Relaxed structures from a DFT study of an N vacancy near the interface of SiO2 on the polar faces of GaN

They can include metastable forms and reference structures, such as a clean host or a free molecule. Learned potentials proposed many of the starting structures, and made any amorphous part.

A periodic cell (Ga79H6N74O73Si33, charge +2, net moment 1 μB), relaxed in HSE06:
265
Lattice="11.4786 0 0 -0.4415 11.4701 0 0.483 -0.349 25.1699" pbc="T T T"
N 2.303 8.861 0.441
N 8.461 7.223 0.499
N 4.593 11.125 0.609
N 9.393 4.186 0.706
N 3.212 5.748 0.718
N 0.115 6.491 0.716
N 5.41 8.028 0.684
N 6.244 4.893 0.788
N 10.71 9.574 0.828
N 1.889 0.47 0.851
N 10.314 1.197 0.906
N 7.203 1.927 0.902
N 1.01 3.478 0.852
N 7.723 10.359 0.856
N 4.098 2.727 0.97
Ga 8.034 5.449 1.19
Ga 1.871 7.082 1.25
Ga 10.257 7.75 1.239
Ga 4.067 9.363 1.202
Ga 3.712 0.883 1.34
Ga 4.976 6.235 1.325
Ga 7.199 8.558 1.308
Ga 1.028 10.1 1.304
Ga 6.757 0.111 1.373
Ga 8.984 2.436 1.426
Ga 2.757 4.009 1.426
Ga 11.13 4.752 1.352
Ga 0.562 1.711 1.488
Ga 5.87 3.163 1.481
Ga 9.458 10.899 1.484
N 8.082 5.513 3.245
N 1.896 7.055 3.249
N 10.248 7.785 3.242
N 4.089 9.325 3.22
N 6.748 0.128 3.345
N 3.676 0.9 3.333
N 11.145 4.732 3.32
N 4.971 6.278 3.312
N 7.186 8.541 3.275
N 1.02 10.078 3.276
N 0.581 1.686 3.415
N 8.949 2.446 3.389
N 5.863 3.192 3.446
N 2.764 3.989 3.369
N 9.416 10.853 3.415
Ga 6.318 5.006 3.66
Ga 9.384 4.239 3.943
Ga 3.197 5.778 3.932
Ga 0.116 6.533 3.889
Ga 8.51 7.285 3.918
Ga 5.413 8.076 3.906
Ga 2.343 8.827 3.921
Ga 10.743 9.552 3.934
Ga 4.54 11.087 3.947
Ga 1.905 0.381 3.953
Ga 10.291 1.173 4.015
Ga 7.202 1.895 3.991
Ga 4.062 2.683 3.984
Ga 0.994 3.477 3.986
Ga 7.638 10.324 3.957
N 1.885 0.382 5.911
N 7.177 1.915 5.934
N 4.067 2.699 5.942
N 0.996 3.462 5.921
N 9.352 4.243 5.903
N 3.232 5.756 5.889
N 0.117 6.521 5.87
N 8.49 7.277 5.891
N 5.429 8.048 5.89
N 2.347 8.829 5.89
N 10.743 9.561 5.892
N 7.635 10.317 5.918
N 4.544 11.095 5.918
N 10.28 1.168 5.965
Ga 8.944 2.444 6.547
Ga 11.165 4.731 6.534
Ga 1.879 7.054 6.507
Ga 10.286 7.809 6.541
Ga 9.415 10.822 6.546
Ga 6.756 0.1 6.574
Ga 3.627 0.869 6.561
Ga 0.589 1.67 6.57
Ga 5.807 3.028 6.62
Ga 2.735 3.992 6.571
Ga 4.849 6.402 6.646
Ga 7.187 8.557 6.586
Ga 4.092 9.334 6.58
Ga 1.007 10.084 6.58
Ga 8.21 5.559 6.657
N 1.925 7.042 8.427
N 6.759 0.138 8.52
N 3.64 0.9 8.502
N 0.606 1.665 8.519
N 8.917 2.45 8.463
N 5.839 3.231 8.5
N 2.709 4.008 8.498
N 11.132 4.712 8.467
N 4.985 6.271 8.54
N 10.255 7.795 8.485
N 7.192 8.555 8.536
N 4.125 9.312 8.542
N 1.013 10.089 8.55
N 9.432 10.805 8.49
N 8.022 5.506 8.553
Ga 10.272 1.163 9.021
Ga 0.151 6.518 9.01
Ga 4.022 2.72 9.085
Ga 9.38 4.202 9.149
Ga 4.54 11.131 9.142
Ga 1.901 0.392 9.246
Ga 7.177 1.933 9.154
Ga 0.962 3.45 9.205
Ga 3.187 5.764 9.201
Ga 8.511 7.302 9.223
Ga 5.462 8.046 9.236
Ga 2.329 8.795 9.154
Ga 10.746 9.542 9.223
Ga 7.677 10.344 9.178
Ga 6.257 4.982 9.261
N 10.229 1.183 10.888
N 0.218 6.52 10.866
N 3.985 2.76 10.952
N 7.119 1.958 11.081
N 9.351 4.207 11.066
N 3.222 5.765 11.106
N 2.372 8.799 11.091
N 7.739 10.369 11.113
N 4.53 11.151 11.11
N 0.888 3.427 11.212
N 6.212 4.954 11.243
N 8.504 7.271 11.174
N 5.477 8.055 11.227
N 1.929 0.409 11.284
N 10.786 9.484 11.251
Ga 4.119 9.345 11.502
Ga 11.1 4.847 11.62
Ga 6.798 0.158 11.71
Ga 0.425 1.565 11.726
Ga 8.922 2.413 11.671
Ga 5.713 3.116 11.748
Ga 10.347 7.59 11.692
Ga 9.536 10.91 11.688
Ga 3.748 1.05 11.763
Ga 2.707 3.996 11.801
Ga 8.016 5.451 11.78
Ga 1.887 7.003 11.793
Ga 7.267 8.624 11.898
Ga 1.092 10.036 11.932
Ga 4.907 6.269 11.974
O 10.606 6.058 13.046
O 10.972 0.352 13.169
O 4.876 2.051 13.203
H 2.727 3.927 13.326
H 1.656 6.928 13.302
O 6.641 -0.173 13.439
O 8.941 1.986 13.421
O 8.182 5.3 13.557
O 7.402 8.943 13.678
O 1.493 9.774 13.662
O 4.794 6.379 13.783
Si 9.831 0.936 14.252
Si 9.597 5.579 14.254
Si 7.078 10.361 14.406
O 8.514 11.117 14.709
Si 4.953 2.424 14.821
O 6.056 3.629 14.875
O 10.155 4.245 14.938
O 3.151 8.062 14.899
Si 2.392 9.487 14.958
O 3.564 10.619 14.968
Si 3.927 6.663 15.124
O 3.5 2.909 15.322
O 2.819 5.472 15.302
O 9.617 6.823 15.28
O 10.587 1.685 15.457
O 5.423 1.191 15.731
O 0.98 3.501 15.678
O 6.119 10.252 15.713
Si 10.895 3.209 15.934
Si 2.489 4.02 15.932
O 7.374 5.83 16.028
Si 4.745 11.074 15.987
Si 6.776 4.307 16.17
O 1.533 9.564 16.304
Si 8.516 6.935 16.449
O 4.783 6.773 16.53
O 7.901 3.289 16.705
O 8.191 8.511 16.668
O 10.502 9.853 16.855
O 5.619 4.437 17.297
O 10.344 3.354 17.462
O 2.623 4.117 17.511
Si 0.492 9.581 17.512
Si 9.029 9.637 17.498
O 4.247 10.805 17.496
O 8.121 10.961 17.686
Si 5.269 5.927 17.853
O 9.114 6.453 17.868
Si 8.818 3.196 18.047
O 0.536 8.156 18.301
O 0.9 10.784 18.535
O 6.602 6.418 18.681
O 8.58 1.811 18.82
Si 2.75 4.861 18.919
O 4.063 5.816 18.913
Si 4.894 -0.189 19.029
Si 8.022 0.309 18.992
O 9.393 9.192 19.017
O 8.354 4.35 19.095
Si 8.132 5.956 19.059
O 6.435 0.258 19.155
O 1.461 5.79 19.214
O 4.01 1.144 19.3
Si 0.995 7.29 19.591
O 2.916 3.647 19.951
O 4.041 10.032 20.006
Si 1.2 -0.146 20.06
O 2.268 8.035 20.25
O 1.653 1.393 20.282
Si 3.13 2.092 20.282
O 8.166 11.082 20.34
Si 9.442 10.102 20.361
O 8.597 6.611 20.453
O 10.71 11.089 20.508
O 11.233 7.134 20.648
Si 2.876 9.368 20.927
O 1.697 10.463 21.05
Si 9.768 7.364 21.275
O 9.471 8.945 21.478
O 3.947 2.199 21.678
O 5.364 0.059 22.331
O 3.245 8.934 22.464
Si 4.827 1.485 22.798
O 9.657 6.758 22.811
O 5.729 8.968 23.412
O 4.931 4.492 23.523
O 11.063 4.594 23.549
O 1.126 7.652 23.528
O 6.033 2.247 23.591
O 9.775 2.229 23.629
O 2.329 5.043 23.568
O 8.366 4.427 23.69
O 6.974 6.564 23.658
O 7.79 -0.235 23.844
O 1.126 1.198 23.755
O 4.276 6.922 23.811
O 8.301 8.642 23.84
Si 2.293 8.708 23.765
Ga 5.609 10.709 23.759
Ga 6.605 4 23.938
Ga 0.765 5.904 23.905
Si 8.529 7.06 23.918
O 1.644 10.202 23.886
O 9.914 10.647 23.851
O 3.709 1.026 23.957
Si 9.803 3.765 24.044
Ga 10.86 0.89 24.084
Si 3.775 5.395 24.081
Si 5.739 7.566 24.073
Si 2.318 0.28 24.256
Si 8.446 10.171 24.251
H 7.662 1.534 25.046
H 1.503 3.073 25
H 11.138 9.349 24.982
H 4.651 2.391 25.123

A periodic cell (Ga79H6N74O73Si33, charge +1), relaxed in HSE06:
265
Lattice="11.4786 0 0 -0.4415 11.4701 0 0.483 -0.349 25.1699" pbc="T T T"
N 2.306 8.862 0.449
N 8.459 7.217 0.517
N 4.593 11.127 0.62
N 9.382 4.197 0.719
N 3.225 5.747 0.734
N 0.12 6.494 0.729
N 5.411 8.021 0.706
N 6.246 4.893 0.767
N 10.71 9.576 0.833
N 1.891 0.473 0.858
N 10.312 1.201 0.914
N 7.193 1.941 0.921
N 1.009 3.481 0.858
N 7.72 10.365 0.862
N 4.113 2.734 0.987
Ga 4.072 9.362 1.22
Ga 8.013 5.448 1.251
Ga 1.88 7.079 1.266
Ga 10.256 7.749 1.254
Ga 7.2 8.56 1.324
Ga 1.03 10.101 1.315
Ga 6.757 0.123 1.388
Ga 3.717 0.893 1.355
Ga 8.979 2.442 1.438
Ga 2.76 4.007 1.437
Ga 11.125 4.754 1.364
Ga 4.997 6.217 1.372
Ga 0.562 1.714 1.498
Ga 5.878 3.2 1.536
Ga 9.457 10.901 1.494
N 10.248 7.784 3.249
N 4.09 9.325 3.227
N 3.677 0.902 3.341
N 11.141 4.734 3.326
N 8.054 5.507 3.276
N 4.987 6.264 3.338
N 1.898 7.055 3.256
N 7.187 8.546 3.282
N 1.021 10.078 3.283
N 6.748 0.133 3.353
N 0.581 1.687 3.421
N 8.949 2.447 3.394
N 2.761 3.988 3.375
N 9.417 10.854 3.42
N 5.866 3.213 3.473
Ga 6.317 5.013 3.939
Ga 3.205 5.777 3.945
Ga 0.118 6.532 3.9
Ga 8.506 7.281 3.933
Ga 5.415 8.069 3.919
Ga 2.345 8.826 3.929
Ga 10.742 9.55 3.944
Ga 1.907 0.384 3.962
Ga 10.289 1.176 4.021
Ga 7.196 1.904 4.006
Ga 4.068 2.687 4
Ga 0.992 3.481 3.994
Ga 9.376 4.244 3.958
Ga 7.636 10.327 3.966
Ga 4.541 11.088 3.959
N 1.893 0.386 5.917
N 7.168 1.934 5.943
N 0.987 3.468 5.926
N 9.34 4.252 5.91
N 3.247 5.756 5.894
N 0.127 6.522 5.875
N 8.486 7.27 5.898
N 5.432 8.037 5.894
N 2.35 8.829 5.892
N 10.742 9.555 5.898
N 7.631 10.33 5.923
N 4.545 11.088 5.924
N 10.281 1.168 5.967
N 4.078 2.709 5.951
Ga 8.941 2.451 6.54
Ga 11.14 4.738 6.531
Ga 1.905 7.044 6.505
Ga 10.271 7.791 6.537
Ga 9.414 10.821 6.544
Ga 6.75 0.126 6.57
Ga 3.646 0.885 6.558
Ga 0.591 1.674 6.566
Ga 5.844 3.185 6.567
Ga 2.736 3.996 6.561
Ga 8.043 5.515 6.587
Ga 4.976 6.284 6.576
Ga 7.187 8.558 6.574
Ga 4.105 9.311 6.576
Ga 1.011 10.082 6.575
N 1.926 7.042 8.426
N 6.76 0.14 8.518
N 3.641 0.9 8.501
N 0.605 1.666 8.518
N 8.917 2.451 8.459
N 5.841 3.24 8.487
N 2.709 4.008 8.493
N 11.131 4.714 8.467
N 8.01 5.504 8.532
N 4.994 6.262 8.517
N 10.256 7.794 8.484
N 7.193 8.558 8.528
N 4.125 9.31 8.542
N 1.013 10.089 8.547
N 9.432 10.807 8.489
Ga 10.268 1.168 9.011
Ga 0.154 6.518 8.998
Ga 7.166 1.944 9.13
Ga 4.036 2.725 9.061
Ga 9.367 4.216 9.122
Ga 2.329 8.794 9.142
Ga 4.542 11.13 9.127
Ga 1.903 0.393 9.231
Ga 0.964 3.455 9.19
Ga 3.205 5.767 9.173
Ga 8.506 7.287 9.193
Ga 5.46 8.029 9.205
Ga 10.744 9.541 9.209
Ga 7.673 10.343 9.165
Ga 6.257 4.983 9.257
N 10.229 1.184 10.882
N 3.986 2.758 10.937
N 0.218 6.52 10.859
N 7.117 1.959 11.067
N 9.348 4.209 11.052
N 3.226 5.766 11.088
N 2.37 8.8 11.085
N 7.738 10.369 11.105
N 4.53 11.149 11.101
N 0.889 3.429 11.203
N 6.211 4.954 11.247
N 8.502 7.268 11.161
N 5.479 8.049 11.212
N 10.786 9.484 11.243
N 1.927 0.407 11.278
Ga 4.123 9.34 11.472
Ga 11.096 4.845 11.6
Ga 6.796 0.16 11.692
Ga 3.745 1.048 11.737
Ga 0.427 1.569 11.706
Ga 8.918 2.416 11.652
Ga 5.713 3.116 11.73
Ga 10.343 7.592 11.668
Ga 9.535 10.909 11.672
Ga 2.711 3.998 11.781
Ga 8.016 5.451 11.768
Ga 1.889 6.999 11.776
Ga 7.266 8.621 11.877
Ga 1.092 10.033 11.922
Ga 4.906 6.268 11.96
O 10.61 6.051 13.04
O 10.966 0.346 13.164
O 4.872 2.054 13.196
H 2.732 3.933 13.308
H 1.669 6.925 13.287
O 6.642 -0.157 13.428
O 8.944 1.995 13.409
O 8.181 5.303 13.551
O 7.395 8.95 13.662
O 1.483 9.768 13.659
O 4.786 6.382 13.777
Si 9.827 0.937 14.237
Si 9.598 5.579 14.241
Si 7.073 10.368 14.388
O 8.505 11.123 14.707
Si 4.948 2.422 14.809
O 6.052 3.628 14.875
O 10.147 4.25 14.945
O 3.146 8.062 14.909
Si 2.383 9.484 14.952
O 3.552 10.619 14.97
Si 3.924 6.662 15.117
O 3.498 2.909 15.32
O 2.815 5.472 15.302
O 9.614 6.822 15.273
O 10.581 1.684 15.448
O 5.414 1.191 15.727
O 0.976 3.499 15.676
O 6.113 10.253 15.698
Si 10.889 3.206 15.927
Si 2.485 4.018 15.926
O 7.37 5.826 16.028
Si 4.741 11.074 15.978
Si 6.773 4.303 16.166
O 1.524 9.559 16.302
Si 8.514 6.931 16.442
O 4.782 6.766 16.527
O 7.898 3.285 16.702
O 8.186 8.506 16.666
O 10.496 9.85 16.858
O 5.619 4.432 17.298
O 10.342 3.345 17.459
O 2.616 4.116 17.507
Si 0.488 9.576 17.512
Si 9.021 9.633 17.496
O 4.252 10.801 17.492
O 8.113 10.957 17.684
Si 5.267 5.923 17.849
O 9.112 6.45 17.863
Si 8.816 3.192 18.043
O 0.531 8.152 18.303
O 0.9 10.78 18.532
O 6.6 6.414 18.68
O 8.575 1.807 18.817
Si 2.747 4.855 18.917
O 4.06 5.81 18.909
Si 4.891 -0.194 19.026
Si 8.018 0.305 18.992
O 9.382 9.188 19.016
O 8.354 4.347 19.09
Si 8.131 5.954 19.057
O 6.431 0.254 19.158
O 1.459 5.786 19.216
O 4.005 1.139 19.293
Si 0.991 7.286 19.595
O 2.913 3.639 19.945
O 4.036 10.028 20.005
Si 1.2 -0.153 20.059
O 2.266 8.031 20.247
O 1.653 1.385 20.28
Si 3.131 2.085 20.284
O 8.165 11.08 20.339
Si 9.438 10.097 20.361
O 8.598 6.608 20.45
O 10.707 11.082 20.5
O 11.229 7.13 20.65
Si 2.875 9.361 20.932
O 1.693 10.454 21.048
Si 9.763 7.358 21.285
O 9.468 8.941 21.477
O 3.952 2.19 21.673
O 5.352 0.052 22.352
O 3.249 8.924 22.463
Si 4.827 1.488 22.81
O 9.648 6.756 22.817
O 5.728 8.968 23.439
O 4.933 4.499 23.518
O 1.135 7.652 23.531
O 9.783 2.24 23.641
O 6.034 2.253 23.588
O 11.063 4.604 23.564
O 2.336 5.044 23.586
O 8.368 4.429 23.67
O 6.972 6.569 23.67
O 7.789 -0.238 23.841
O 1.123 1.187 23.755
O 4.273 6.925 23.827
O 8.314 8.64 23.85
Si 2.305 8.703 23.778
Ga 5.605 10.71 23.785
Ga 0.773 5.905 23.929
Si 8.528 7.054 23.938
O 1.667 10.204 23.886
O 9.91 10.653 23.852
O 3.703 1.047 23.967
Ga 6.607 4.009 23.963
Ga 10.857 0.895 24.101
Si 9.797 3.778 24.06
Si 3.783 5.395 24.102
Si 5.738 7.564 24.101
Si 2.321 0.283 24.267
Si 8.444 10.171 24.26
H 1.502 3.078 25.006
H 11.137 9.348 24.988
H 7.639 1.561 25.066
H 4.686 2.4 25.142

A periodic cell (Ga79H6N74O73Si33, net moment 1 μB), relaxed in HSE06:
265
Lattice="11.4786 0 0 -0.4415 11.4701 0 0.483 -0.349 25.1699" pbc="T T T"
N 8.48 7.243 0.496
N 2.325 8.864 0.453
N 4.607 11.133 0.637
N 9.409 4.193 0.684
N 3.251 5.745 0.737
N 0.139 6.497 0.723
N 5.426 8.021 0.715
N 6.273 4.9 0.75
N 10.729 9.59 0.83
N 1.909 0.479 0.865
N 10.323 1.209 0.914
N 7.199 1.956 0.934
N 1.032 3.48 0.855
N 7.728 10.377 0.862
N 4.145 2.74 1.001
Ga 8.049 5.46 1.223
Ga 10.277 7.759 1.25
Ga 4.091 9.362 1.242
Ga 1.902 7.076 1.274
Ga 7.211 8.568 1.334
Ga 1.049 10.105 1.325
Ga 6.769 0.14 1.413
Ga 3.736 0.903 1.379
Ga 8.987 2.453 1.44
Ga 2.782 4.006 1.446
Ga 11.144 4.754 1.359
Ga 5.027 6.21 1.398
Ga 0.575 1.718 1.506
Ga 9.467 10.908 1.499
Ga 5.903 3.234 1.579
N 8.134 5.535 3.19
N 10.278 7.801 3.236
N 4.108 9.321 3.243
N 11.169 4.735 3.314
N 5.022 6.247 3.35
N 1.92 7.054 3.255
N 7.194 8.557 3.285
N 1.038 10.083 3.287
N 6.755 0.152 3.372
N 3.692 0.907 3.354
N 0.586 1.686 3.426
N 8.952 2.453 3.392
N 2.775 3.984 3.376
N 9.422 10.859 3.422
N 5.887 3.262 3.503
Ga 9.397 4.255 3.94
Ga 0.134 6.535 3.897
Ga 8.532 7.292 3.915
Ga 5.427 8.044 3.946
Ga 2.358 8.823 3.938
Ga 10.754 9.559 3.947
Ga 1.918 0.389 3.972
Ga 10.287 1.184 4.026
Ga 7.189 1.937 4.038
Ga 4.093 2.701 4.022
Ga 1.008 3.482 3.999
Ga 6.435 5.065 4.042
Ga 3.233 5.771 3.953
Ga 7.637 10.336 3.977
Ga 4.55 11.086 3.976
N 1.876 0.375 5.923
N 0.971 3.459 5.929
N 9.358 4.247 5.89
N 3.203 5.745 5.893
N 0.119 6.524 5.87
N 8.508 7.307 5.876
N 5.422 7.965 5.92
N 2.346 8.822 5.899
N 10.739 9.562 5.899
N 7.609 10.337 5.931
N 4.537 11.064 5.938
N 10.258 1.168 5.971
N 7.117 1.984 5.973
N 4.031 2.67 5.963
Ga 7.981 5.512 6.444
Ga 8.91 2.465 6.533
Ga 11.129 4.738 6.522
Ga 1.898 7.034 6.503
Ga 10.266 7.793 6.529
Ga 9.398 10.818 6.541
Ga 6.732 0.156 6.573
Ga 3.633 0.868 6.563
Ga 0.573 1.668 6.563
Ga 5.761 3.298 6.609
Ga 2.719 3.982 6.563
Ga 4.975 6.136 6.606
Ga 7.171 8.544 6.563
Ga 4.114 9.27 6.581
Ga 1.006 10.075 6.575
N 1.911 7.033 8.43
N 6.745 0.13 8.525
N 3.621 0.886 8.512
N 0.586 1.657 8.518
N 8.899 2.444 8.457
N 5.814 3.208 8.548
N 2.69 3.999 8.503
N 11.113 4.709 8.463
N 7.974 5.494 8.461
N 10.242 7.787 8.481
N 7.176 8.55 8.525
N 0.997 10.078 8.549
N 9.417 10.801 8.489
N 4.964 6.26 8.565
N 4.111 9.301 8.552
Ga 10.247 1.165 9.003
Ga 0.139 6.511 8.988
Ga 7.148 1.934 9.132
Ga 4.012 2.712 9.077
Ga 9.33 4.224 9.084
Ga 2.315 8.783 9.14
Ga 4.528 11.12 9.123
Ga 1.883 0.382 9.225
Ga 0.943 3.449 9.181
Ga 6.24 4.971 9.247
Ga 3.185 5.758 9.188
Ga 8.481 7.259 9.155
Ga 5.445 8.016 9.205
Ga 10.727 9.532 9.199
Ga 7.656 10.33 9.156
N 10.21 1.175 10.878
N 0.201 6.512 10.852
N 3.955 2.748 10.958
N 9.322 4.206 11.028
N 7.105 1.945 11.078
N 3.2 5.753 11.11
N 8.482 7.253 11.143
N 2.352 8.789 11.086
N 7.721 10.358 11.102
N 4.513 11.14 11.106
N 0.865 3.419 11.2
N 5.465 8.043 11.224
N 10.769 9.476 11.241
N 1.906 0.395 11.277
N 6.195 4.945 11.255
Ga 4.107 9.329 11.467
Ga 8.903 2.413 11.641
Ga 11.07 4.835 11.576
Ga 10.32 7.584 11.641
Ga 6.78 0.149 11.688
Ga 3.723 1.033 11.732
Ga 0.409 1.562 11.694
Ga 5.697 3.107 11.719
Ga 9.518 10.9 11.66
Ga 2.681 3.986 11.794
Ga 7.997 5.441 11.762
Ga 1.866 6.991 11.78
Ga 7.254 8.61 11.868
Ga 1.075 10.023 11.915
Ga 4.892 6.258 11.956
O 10.6 6.033 13.031
O 10.954 0.336 13.161
O 4.866 2.049 13.206
H 2.673 3.911 13.323
H 1.636 6.939 13.292
O 6.638 -0.16 13.43
O 8.952 2.008 13.407
O 8.173 5.29 13.549
O 7.401 8.948 13.658
O 1.482 9.773 13.658
O 4.778 6.374 13.781
Si 9.822 0.938 14.229
Si 9.592 5.571 14.231
Si 7.072 10.364 14.382
O 8.497 11.131 14.713
Si 4.948 2.418 14.809
O 6.049 3.626 14.882
O 3.143 8.062 14.917
Si 2.382 9.486 14.946
O 10.142 4.253 14.959
O 3.553 10.618 14.97
Si 3.919 6.66 15.118
O 3.502 2.906 15.335
O 2.808 5.473 15.315
O 9.607 6.82 15.26
O 10.579 1.681 15.446
O 5.418 1.189 15.733
O 0.975 3.494 15.684
O 6.114 10.245 15.696
Si 10.887 3.202 15.926
Si 2.484 4.014 15.929
O 7.363 5.83 16.028
Si 4.745 11.07 15.974
Si 6.771 4.304 16.165
O 1.525 9.565 16.299
Si 8.514 6.932 16.431
O 4.778 6.765 16.53
O 7.9 3.291 16.704
O 8.189 8.508 16.661
O 10.498 9.856 16.854
O 5.623 4.432 17.304
O 10.345 3.338 17.463
O 2.616 4.111 17.513
Si 0.49 9.58 17.508
Si 9.021 9.638 17.488
O 4.256 10.796 17.489
O 8.112 10.961 17.68
Si 5.269 5.924 17.849
O 9.112 6.451 17.853
Si 8.818 3.195 18.043
O 0.532 8.155 18.297
O 0.904 10.783 18.529
O 6.602 6.418 18.679
O 8.571 1.811 18.817
Si 2.749 4.854 18.919
O 4.064 5.808 18.912
Si 4.889 -0.192 19.021
Si 8.016 0.308 18.988
O 9.382 9.195 19.009
O 8.359 4.353 19.089
Si 8.135 5.96 19.052
O 6.43 0.257 19.154
O 1.462 5.789 19.212
O 4.005 1.144 19.28
Si 0.996 7.29 19.59
O 2.915 3.64 19.951
O 4.034 10.036 20.003
Si 1.204 -0.152 20.058
O 2.275 8.034 20.234
O 1.662 1.384 20.28
Si 3.14 2.084 20.285
O 8.164 11.082 20.333
O 8.606 6.619 20.439
Si 9.441 10.104 20.354
O 10.706 11.095 20.485
O 11.234 7.135 20.643
Si 2.879 9.36 20.934
O 1.689 10.446 21.045
Si 9.77 7.365 21.282
O 9.482 8.949 21.466
O 3.971 2.183 21.665
O 5.352 0.045 22.37
O 3.26 8.915 22.454
Si 4.839 1.489 22.817
O 9.65 6.772 22.809
O 4.954 4.505 23.508
O 11.073 4.627 23.53
O 1.157 7.657 23.529
O 5.726 8.977 23.458
O 9.826 2.248 23.593
O 6.05 2.256 23.58
O 8.381 4.413 23.64
O 2.358 5.046 23.587
O 6.988 6.587 23.669
O 7.795 -0.218 23.841
O 1.142 1.18 23.752
O 4.286 6.928 23.83
Si 2.332 8.702 23.787
O 8.317 8.67 23.826
Ga 5.612 10.719 23.814
O 9.917 10.668 23.847
Ga 0.795 5.908 23.933
Si 8.538 7.089 23.935
O 1.709 10.21 23.885
O 3.713 1.072 23.974
Si 9.819 3.781 24.032
Ga 6.624 4.01 23.973
Ga 10.874 0.905 24.108
Si 3.806 5.394 24.11
Si 5.748 7.57 24.116
Si 2.343 0.289 24.278
Si 8.451 10.194 24.265
H 1.529 3.072 25.004
H 11.156 9.366 24.986
H 7.628 1.579 25.08
H 4.731 2.403 25.158
